Relaxed surfaces of CrNb2Se4 (P-3m1)

Miller indices refer to the conventional cell with roughly a = 3.5 Å, c = 12.9 Å. A slab's termination, or an adsorbate's site, needn't be the most stable one. Unless it was free, the lattice is the bulk crystal's, which may come from another functional.

A (0001) slab (2 Cr, 4 Nb and 8 Se atoms), relaxed in r2SCAN+rVV10:
14
Lattice="3.4914 0 0 0 6.0493 0 0 0 24.765" pbc="T T F"
Se 1.746 1.118 7.394
Se 0 4.143 7.394
Nb 0 0.109 9.041
Nb 1.746 3.134 9.041
Se 1.746 1.116 10.727
Se 0 4.14 10.727
Cr 0 0.201 12.382
Cr 1.746 3.225 12.382
Se 0 2.31 14.038
Se 1.746 5.335 14.038
Nb 0 0.292 15.724
Nb 1.746 3.317 15.724
Se 0 2.308 17.371
Se 1.746 5.333 17.371
